Relaxed structures: P-3m1 Ta2C(0001) on R3m InSe(0001)

7 cells of Ta2C(0001) on 4 of InSe(0001), with [41-50] along [1-210]; the film is strained by −2.0% and −2.0% in the plane and +1.5% along its normal. The learned potential PET-MAD placed the film on the substrate, for up to three pairs of terminations. DFT then relaxed up to 6 Å on each side of the interface, with the rest of the substrate held and the rest of the film rigid, and the same atoms of each slab alone.

The strained slab of P-3m1 Ta2C(0001) alone (21 C and 42 Ta atoms), relaxed in r2SCAN+rVV10:
63
Lattice="8.044 0 0 -4.022 6.9663 0 0 0 25.6" pbc="T T F"
Ta 5.892 0.372 6.555
Ta 0.721 1.367 6.555
Ta 3.594 2.362 6.555
Ta -1.577 3.357 6.555
Ta 1.295 4.353 6.555
Ta 4.168 5.348 6.555
Ta -1.003 6.343 6.555
C 7.62 0.03 7.798
C 2.448 1.026 7.798
C 5.321 2.021 7.798
C 0.15 3.016 7.798
C 3.023 4.011 7.798
C -2.148 5.006 7.798
C 0.725 6.002 7.798
Ta 4.178 0.689 9.054
Ta 7.051 1.684 9.054
Ta 1.88 2.679 9.054
Ta 4.752 3.674 9.054
Ta -0.419 4.669 9.054
Ta 2.454 5.664 9.054
Ta -2.717 6.66 9.054
Ta 5.888 0.373 11.521
Ta 0.717 1.368 11.521
Ta 3.59 2.363 11.521
Ta -1.581 3.359 11.521
Ta 1.292 4.354 11.521
Ta 4.165 5.349 11.521
Ta -1.007 6.344 11.521
C 7.612 0.042 12.8
C 2.441 1.038 12.8
C 5.314 2.033 12.8
C 0.143 3.028 12.8
C 3.016 4.023 12.8
C -2.155 5.018 12.8
C 0.717 6.013 12.8
Ta 4.166 0.706 14.078
Ta 7.039 1.701 14.078
Ta 1.867 2.697 14.078
Ta 4.74 3.692 14.078
Ta -0.431 4.687 14.078
Ta 2.442 5.682 14.078
Ta -2.729 6.677 14.078
Ta 5.886 0.376 16.509
Ta 0.715 1.371 16.509
Ta 3.588 2.366 16.509
Ta -1.583 3.361 16.509
Ta 1.29 4.357 16.509
Ta 4.163 5.352 16.509
Ta -1.009 6.347 16.509
C 7.61 0.045 17.794
C 2.439 1.04 17.794
C 5.312 2.035 17.794
C 0.141 3.03 17.794
C 3.014 4.026 17.794
C -2.158 5.021 17.794
C 0.715 6.016 17.794
Ta 4.163 0.707 19.088
Ta 7.036 1.702 19.088
Ta 1.865 2.697 19.088
Ta 4.738 3.692 19.088
Ta -0.434 4.688 19.088
Ta 2.439 5.683 19.088
Ta -2.732 6.678 19.088
